Relaxed surfaces of WO3 (P-421m)

Miller indices refer to the conventional cell with roughly a = 12.1 Å, c = 3.9 Å. A slab's termination, or an adsorbate's site, needn't be the most stable one. Unless it was free, the lattice is the bulk crystal's, which may come from another functional.

A (001) slab with H2O added as an adsorbate (2 H, 61 O and 20 W atoms), relaxed in r2SCAN with the first 35 atoms held:
83
Lattice="12.0073 0 0 0 12.0073 0 0 0 22.844" pbc="T T F"
O 12.006 6.006 5.921
O 9.515 0.86 6.058
O 6.861 3.516 6.058
O 5.142 8.494 6.059
O 2.485 11.15 6.057
W 12.005 6.005 7.603
W 9.502 0.896 7.74
W 6.896 3.5 7.74
W 5.102 8.506 7.74
W 2.496 11.112 7.739
O 0.055 4.107 7.937
O 1.895 5.946 7.939
O 10.108 6.062 7.936
O 11.949 7.901 7.939
O 1.697 0.929 8.014
O 8.52 2.52 7.997
O 5.072 4.304 8.013
O 6.93 7.704 8.013
O 3.481 9.488 7.996
O 10.306 11.08 8.014
O 7.822 0.026 8.105
O 11.181 1.692 8.094
O 6.026 1.821 8.101
O 7.693 5.179 8.097
O 4.31 6.828 8.093
O 5.976 10.185 8.108
O 0.821 10.315 8.091
O 4.18 11.981 8.105
O 2.505 3.496 8.299
O 9.498 8.511 8.298
W 0.876 2.497 8.52
W 3.504 5.124 8.52
W 8.495 6.881 8.519
W 11.122 9.51 8.52
W 6 -0.001 8.589
O 9.531 0.813 10.104
O 6.809 3.529 10.104
O 0.008 6.026 10.072
O 5.201 8.474 10.115
O 2.464 11.214 10.117
O 0.813 2.443 10.236
O 3.545 5.195 10.236
O 8.446 6.82 10.236
O 11.193 9.552 10.236
O 6 0.003 10.314
W 9.509 0.886 11.822
W 6.883 3.511 11.822
W 0 6.012 11.803
W 5.12 8.503 11.832
W 2.493 11.132 11.834
O 8.513 2.515 12.049
O 0.023 4.143 12.124
O 10.143 6.033 12.147
O 3.491 9.503 12.05
O 1.848 5.97 12.188
O 11.969 7.859 12.191
O 1.69 0.823 12.297
O 11.077 1.689 12.339
O 2.528 3.475 12.317
O 5.181 4.31 12.252
O 7.689 5.08 12.334
O 4.307 6.933 12.344
O 6.819 7.7 12.286
O 9.474 8.535 12.323
O 0.922 10.318 12.344
O 10.306 11.189 12.252
O 7.898 0.063 12.408
O 6.061 1.901 12.41
O 5.943 10.115 12.407
O 4.106 11.954 12.408
W 0.899 2.517 12.579
W 3.503 5.108 12.59
W 8.511 6.909 12.582
W 11.107 9.514 12.593
W 6.003 0.005 12.742
O 11.975 5.944 14.213
O 0.827 2.62 14.266
O 3.477 5.129 14.276
O 8.591 6.839 14.27
O 11.13 9.491 14.278
O 6.003 0.003 14.425
H 0.269 5.122 14.624
H 11.134 6.167 14.632

A (001) slab with H2O added as an adsorbate (2 H, 61 O and 20 W atoms), relaxed in r2SCAN with the first 35 atoms held:
83
Lattice="12.0073 0 0 0 12.0073 0 0 0 22.844" pbc="T T F"
O 12.006 6.006 5.921
O 9.515 0.86 6.058
O 6.861 3.516 6.058
O 5.142 8.494 6.059
O 2.485 11.15 6.057
W 12.005 6.005 7.603
W 9.502 0.896 7.74
W 6.896 3.5 7.74
W 5.102 8.506 7.74
W 2.496 11.112 7.739
O 0.055 4.107 7.937
O 1.895 5.946 7.939
O 10.108 6.062 7.936
O 11.949 7.901 7.939
O 1.697 0.929 8.014
O 8.52 2.52 7.997
O 5.072 4.304 8.013
O 6.93 7.704 8.013
O 3.481 9.488 7.996
O 10.306 11.08 8.014
O 7.822 0.026 8.105
O 11.181 1.692 8.094
O 6.026 1.821 8.101
O 7.693 5.179 8.097
O 4.31 6.828 8.093
O 5.976 10.185 8.108
O 0.821 10.315 8.091
O 4.18 11.981 8.105
O 2.505 3.496 8.299
O 9.498 8.511 8.298
W 0.876 2.497 8.52
W 3.504 5.124 8.52
W 8.495 6.881 8.519
W 11.122 9.51 8.52
W 6 -0.001 8.589
O 11.981 6.014 10.018
O 5.268 8.404 10.042
O 9.525 0.857 10.084
O 6.764 3.521 10.104
O 0.779 2.516 10.235
O 3.511 5.2 10.238
O 8.446 6.795 10.235
O 11.206 9.539 10.243
O 2.371 11.153 10.217
O 6.102 0.013 10.31
W 11.953 6.044 11.741
W 9.518 0.954 11.801
W 6.803 3.492 11.822
W 5.078 8.501 11.751
O 3.568 9.48 11.888
O 8.505 2.527 12.011
W 2.567 11.294 11.965
O 4.226 0.035 12.11
O 1.662 0.907 12.188
O 5.139 4.303 12.232
O 1.776 6 12.245
O 10.133 6.021 12.197
O 11.903 7.837 12.212
O 10.273 11.2 12.164
O 11.079 1.717 12.339
O 2.493 3.519 12.334
O 11.984 4.219 12.275
O 4.288 6.912 12.285
O 6.791 7.655 12.309
O 9.37 8.51 12.259
O 6.002 10.101 12.313
O 6.081 1.884 12.417
O 7.665 5.033 12.39
O 7.953 0.087 12.511
W 10.912 9.486 12.535
O 0.881 10.239 12.5
W 0.876 2.584 12.611
W 3.465 5.164 12.59
W 8.417 6.827 12.614
W 6.087 11.95 12.679
H 1.159 10.109 13.432
O 2.65 10.954 13.926
O 10.955 9.508 14.222
O 0.855 2.531 14.293
O 3.493 5.188 14.272
O 8.508 6.858 14.295
O 5.854 11.907 14.353
H 3.42 11.162 14.462

A (001) slab with H2O added as an adsorbate (2 H, 61 O and 20 W atoms), relaxed in r2SCAN with the first 35 atoms held:
83
Lattice="12.0073 0 0 0 12.0073 0 0 0 22.844" pbc="T T F"
O 12.006 6.006 5.921
O 9.515 0.86 6.058
O 6.861 3.516 6.058
O 5.142 8.494 6.059
O 2.485 11.15 6.057
W 12.005 6.005 7.603
W 9.502 0.896 7.74
W 6.896 3.5 7.74
W 5.102 8.506 7.74
W 2.496 11.112 7.739
O 0.055 4.107 7.937
O 1.895 5.946 7.939
O 10.108 6.062 7.936
O 11.949 7.901 7.939
O 1.697 0.929 8.014
O 8.52 2.52 7.997
O 5.072 4.304 8.013
O 6.93 7.704 8.013
O 3.481 9.488 7.996
O 10.306 11.08 8.014
O 7.822 0.026 8.105
O 11.181 1.692 8.094
O 6.026 1.821 8.101
O 7.693 5.179 8.097
O 4.31 6.828 8.093
O 5.976 10.185 8.108
O 0.821 10.315 8.091
O 4.18 11.981 8.105
O 2.505 3.496 8.299
O 9.498 8.511 8.298
W 0.876 2.497 8.52
W 3.504 5.124 8.52
W 8.495 6.881 8.519
W 11.122 9.51 8.52
W 6 -0.001 8.589
O 11.998 5.991 10.032
O 9.527 0.811 10.099
O 6.8 3.53 10.098
O 5.219 8.461 10.097
O 2.493 11.194 10.132
O 0.792 2.492 10.237
O 3.523 5.199 10.238
O 8.477 6.814 10.238
O 11.17 9.517 10.238
O 6.031 0.007 10.313
W 9.507 0.892 11.816
W 6.876 3.51 11.815
W 11.998 6 11.757
W 5.127 8.498 11.813
W 2.494 11.119 11.858
O 8.516 2.52 12.024
O 3.515 9.488 12.017
O 1.681 0.838 12.2
O 5.173 4.315 12.241
O 1.816 5.978 12.239
O 10.176 6.018 12.241
O 11.969 7.815 12.238
O 0.878 10.285 12.197
O 10.296 11.181 12.232
O 11.074 1.697 12.337
O 2.517 3.486 12.34
O 0.018 4.182 12.264
O 7.696 5.073 12.335
O 4.306 6.929 12.325
O 6.829 7.691 12.267
O 4.145 11.982 12.306
O 7.907 0.074 12.434
O 6.073 1.908 12.413
O 9.483 8.517 12.382
O 5.959 10.111 12.387
W 0.901 2.5 12.591
W 3.499 5.115 12.596
W 8.499 6.891 12.619
W 11.105 9.514 12.574
W 6.002 12.005 12.717
O 2.495 10.994 14.198
O 0.89 2.439 14.278
O 3.514 5.144 14.28
O 8.487 6.841 14.302
O 11.234 9.582 14.259
O 5.924 11.998 14.405
H 1.633 10.878 14.614
H 2.964 11.688 14.676

A (001) slab with NH3 added as an adsorbate (3 H, 1 N, 60 O and 20 W atoms), relaxed in r2SCAN with the first 35 atoms held:
84
Lattice="12.0073 0 0 0 12.0073 0 0 0 22.844" pbc="T T F"
O 12.006 6.006 5.921
O 9.515 0.86 6.058
O 6.861 3.516 6.058
O 5.142 8.494 6.059
O 2.485 11.15 6.057
W 12.005 6.005 7.603
W 9.502 0.896 7.74
W 6.896 3.5 7.74
W 5.102 8.506 7.74
W 2.496 11.112 7.739
O 0.055 4.107 7.937
O 1.895 5.946 7.939
O 10.108 6.062 7.936
O 11.949 7.901 7.939
O 1.697 0.929 8.014
O 8.52 2.52 7.997
O 5.072 4.304 8.013
O 6.93 7.704 8.013
O 3.481 9.488 7.996
O 10.306 11.08 8.014
O 7.822 0.026 8.105
O 11.181 1.692 8.094
O 6.026 1.821 8.101
O 7.693 5.179 8.097
O 4.31 6.828 8.093
O 5.976 10.185 8.108
O 0.821 10.315 8.091
O 4.18 11.981 8.105
O 2.505 3.496 8.299
O 9.498 8.511 8.298
W 0.876 2.497 8.52
W 3.504 5.124 8.52
W 8.495 6.881 8.519
W 11.122 9.51 8.52
W 6 -0.001 8.589
O 11.995 5.985 10.034
O 9.522 0.805 10.101
O 6.799 3.533 10.096
O 5.187 8.473 10.102
O 2.494 11.155 10.135
O 0.79 2.499 10.238
O 3.522 5.2 10.238
O 8.475 6.812 10.238
O 11.168 9.517 10.237
O 6.052 0.013 10.312
W 9.504 0.895 11.818
W 6.879 3.516 11.813
W 11.994 5.999 11.759
W 5.126 8.5 11.819
W 2.492 11.121 11.874
O 8.521 2.528 12.017
O 3.518 9.492 12.088
O 1.68 0.84 12.179
O 5.172 4.319 12.238
O 1.813 5.975 12.239
O 10.172 6.012 12.242
O 11.966 7.809 12.236
O 0.866 10.28 12.194
O 10.291 11.181 12.242
O 4.164 12 12.232
O 11.075 1.695 12.336
O 2.517 3.484 12.34
O 0.017 4.18 12.28
O 7.693 5.078 12.337
O 4.3 6.93 12.328
O 6.822 7.692 12.26
O 7.908 0.086 12.449
O 6.079 1.919 12.423
O 9.48 8.515 12.362
O 5.967 10.117 12.37
W 0.902 2.502 12.586
W 3.5 5.116 12.595
W 8.502 6.899 12.613
W 11.107 9.519 12.572
W 5.994 0.005 12.698
N 2.497 11.106 14.239
O 0.902 2.411 14.274
O 3.513 5.145 14.28
O 8.488 6.856 14.296
O 11.216 9.559 14.259
O 5.865 11.976 14.386
H 2.075 10.264 14.618
H 3.432 11.194 14.628
H 1.957 11.891 14.591

A (001) slab with NH3 added as an adsorbate (3 H, 1 N, 60 O and 20 W atoms), relaxed in r2SCAN with the first 35 atoms held:
84
Lattice="12.0073 0 0 0 12.0073 0 0 0 22.844" pbc="T T F"
O 12.006 6.006 5.921
O 9.515 0.86 6.058
O 6.861 3.516 6.058
O 5.142 8.494 6.059
O 2.485 11.15 6.057
W 12.005 6.005 7.603
W 9.502 0.896 7.74
W 6.896 3.5 7.74
W 5.102 8.506 7.74
W 2.496 11.112 7.739
O 0.055 4.107 7.937
O 1.895 5.946 7.939
O 10.108 6.062 7.936
O 11.949 7.901 7.939
O 1.697 0.929 8.014
O 8.52 2.52 7.997
O 5.072 4.304 8.013
O 6.93 7.704 8.013
O 3.481 9.488 7.996
O 10.306 11.08 8.014
O 7.822 0.026 8.105
O 11.181 1.692 8.094
O 6.026 1.821 8.101
O 7.693 5.179 8.097
O 4.31 6.828 8.093
O 5.976 10.185 8.108
O 0.821 10.315 8.091
O 4.18 11.981 8.105
O 2.505 3.496 8.299
O 9.498 8.511 8.298
W 0.876 2.497 8.52
W 3.504 5.124 8.52
W 8.495 6.881 8.519
W 11.122 9.51 8.52
W 6 -0.001 8.589
O 9.532 0.804 10.108
O 6.803 3.528 10.107
O 0.005 6.01 10.064
O 5.201 8.471 10.112
O 2.466 11.207 10.111
O 0.813 2.441 10.236
O 3.554 5.191 10.236
O 8.44 6.822 10.236
O 11.19 9.562 10.236
O 6 0.001 10.314
W 9.507 0.879 11.825
W 6.88 3.506 11.824
W 12.005 6.003 11.807
W 5.12 8.498 11.829
W 2.493 11.126 11.828
O 3.489 9.495 12.049
O 8.509 2.508 12.052
O 0.023 4.135 12.134
O 10.136 6.03 12.131
O 1.86 5.974 12.159
O 11.975 7.867 12.156
O 1.692 0.819 12.278
O 11.076 1.686 12.338
O 2.526 3.472 12.311
O 5.18 4.304 12.267
O 7.686 5.075 12.335
O 4.312 6.93 12.343
O 6.82 7.698 12.28
O 9.472 8.533 12.313
O 0.924 10.319 12.342
O 10.306 11.187 12.268
O 7.895 0.056 12.408
O 6.057 1.893 12.409
O 5.941 10.11 12.41
O 4.103 11.947 12.411
W 0.896 2.506 12.575
W 3.496 5.1 12.581
W 8.508 6.902 12.574
W 11.102 9.502 12.581
W 6.001 0 12.743
N 11.993 5.991 14.202
O 0.839 2.587 14.264
O 3.442 5.144 14.27
O 8.59 6.841 14.263
O 11.148 9.447 14.269
O 6.001 12.006 14.427
H 0.274 5.093 14.582
H 11.071 6.196 14.579
H 0.62 6.69 14.574

A (001) slab (60 O and 20 W atoms), relaxed in r2SCAN with the first 35 atoms held:
80
Lattice="12.0073 0 0 0 12.0073 0 0 0 22.844" pbc="T T F"
O 12.006 6.006 5.921
O 9.515 0.86 6.058
O 6.861 3.516 6.058
O 5.142 8.494 6.059
O 2.485 11.15 6.057
W 12.005 6.005 7.603
W 9.502 0.896 7.74
W 6.896 3.5 7.74
W 5.102 8.506 7.74
W 2.496 11.112 7.739
O 0.055 4.107 7.937
O 1.895 5.946 7.939
O 10.108 6.062 7.936
O 11.949 7.901 7.939
O 1.697 0.929 8.014
O 8.52 2.52 7.997
O 5.072 4.304 8.013
O 6.93 7.704 8.013
O 3.481 9.488 7.996
O 10.306 11.08 8.014
O 7.822 0.026 8.105
O 11.181 1.692 8.094
O 6.026 1.821 8.101
O 7.693 5.179 8.097
O 4.31 6.828 8.093
O 5.976 10.185 8.108
O 0.821 10.315 8.091
O 4.18 11.981 8.105
O 2.505 3.496 8.299
O 9.498 8.511 8.298
W 0.876 2.497 8.52
W 3.504 5.124 8.52
W 8.495 6.881 8.519
W 11.122 9.51 8.52
W 6 -0.001 8.589
O 12.003 6.002 10.031
O 9.529 0.805 10.106
O 6.804 3.526 10.106
O 5.192 8.476 10.105
O 2.472 11.198 10.105
O 0.801 2.478 10.237
O 3.526 5.199 10.237
O 8.477 6.81 10.237
O 11.198 9.533 10.237
O 6 0.002 10.314
W 9.508 0.88 11.823
W 6.878 3.507 11.823
W 12.003 6.003 11.756
W 5.119 8.498 11.823
W 2.493 11.127 11.823
O 8.508 2.506 12.042
O 3.491 9.497 12.043
O 1.687 0.822 12.245
O 0.021 4.181 12.243
O 5.176 4.311 12.248
O 1.817 5.977 12.24
O 10.181 6.025 12.239
O 6.824 7.693 12.247
O 11.979 7.823 12.239
O 11.075 1.698 12.33
O 2.516 3.482 12.343
O 7.7 5.072 12.33
O 4.3 6.931 12.333
O 9.485 8.521 12.344
O 0.926 10.305 12.332
O 10.313 11.182 12.25
O 7.897 0.055 12.406
O 6.058 1.895 12.408
O 5.942 10.108 12.404
O 4.103 11.946 12.405
W 0.895 2.502 12.603
W 3.498 5.107 12.603
W 8.502 6.9 12.602
W 11.108 9.506 12.603
W 6.001 12.005 12.74
O 0.86 2.486 14.284
O 3.511 5.139 14.285
O 8.488 6.864 14.284
O 11.143 9.518 14.285
O 6 12.003 14.422
